Relaxed surfaces of WRu3 (P63/mmc)

Miller indices refer to the conventional cell with roughly a = 5.5 Å, c = 4.4 Å. A slab's termination, or an adsorbate's site, needn't be the most stable one. Unless it was free, the lattice is the bulk crystal's, which may come from another functional.

A (0001) slab (12 Ru and 4 W atoms), relaxed in RPBE:
16
Lattice="5.5279 0 0 -2.7639 4.7873 0 0 0 21.3198" pbc="T T F"
Ru 0 1.599 7.421
Ru -1.379 3.988 7.421
Ru 1.379 3.988 7.421
W 2.764 1.596 7.535
Ru 1.395 0.805 9.544
Ru 4.133 0.805 9.544
W 0 3.192 9.476
Ru 2.764 3.176 9.544
Ru 0 1.611 11.776
W 2.764 1.596 11.844
Ru -1.369 3.982 11.776
Ru 1.369 3.982 11.776
W 0 3.192 13.785
Ru 1.385 0.8 13.899
Ru 4.143 0.8 13.899
Ru 2.764 3.188 13.899

A (0001) slab with CO added as an adsorbate (1 C, 1 O, 12 Ru and 4 W atoms), relaxed in RPBE with the first 8 atoms held:
18
Lattice="5.5279 0 0 -2.7639 4.7873 0 0 0 21.3198" pbc="T T F"
Ru 0 1.599 6.171
Ru -1.379 3.988 6.171
Ru 1.379 3.988 6.171
W 2.764 1.596 6.285
W 0 3.192 8.226
Ru 1.395 0.805 8.294
Ru 4.133 0.805 8.294
Ru 2.764 3.176 8.294
Ru -0.003 1.604 10.504
Ru -1.377 3.984 10.504
Ru 1.371 3.983 10.503
W 2.762 1.594 10.603
W -0.003 3.19 12.501
Ru 1.378 0.796 12.695
Ru 4.141 0.797 12.695
Ru 2.76 3.187 12.696
C 2.76 1.595 14.111
O 2.76 1.592 15.309

A (0001) slab with CO added as an adsorbate (1 C, 1 O, 12 Ru and 4 W atoms), relaxed in RPBE with the first 8 atoms held:
18
Lattice="5.5279 0 0 -2.7639 4.7873 0 0 0 21.3198" pbc="T T F"
Ru 0 1.599 6.171
Ru -1.379 3.988 6.171
Ru 1.379 3.988 6.171
W 2.764 1.596 6.285
W 0 3.192 8.226
Ru 1.395 0.805 8.294
Ru 4.133 0.805 8.294
Ru 2.764 3.176 8.294
Ru -0.002 1.602 10.519
Ru -1.38 3.986 10.513
Ru 1.377 3.987 10.513
W 2.762 1.591 10.592
W -0.003 3.192 12.517
Ru 1.387 0.793 12.633
Ru 4.136 0.792 12.633
Ru 2.761 3.199 12.814
C 2.758 2.958 14.699
O 2.756 2.799 15.854
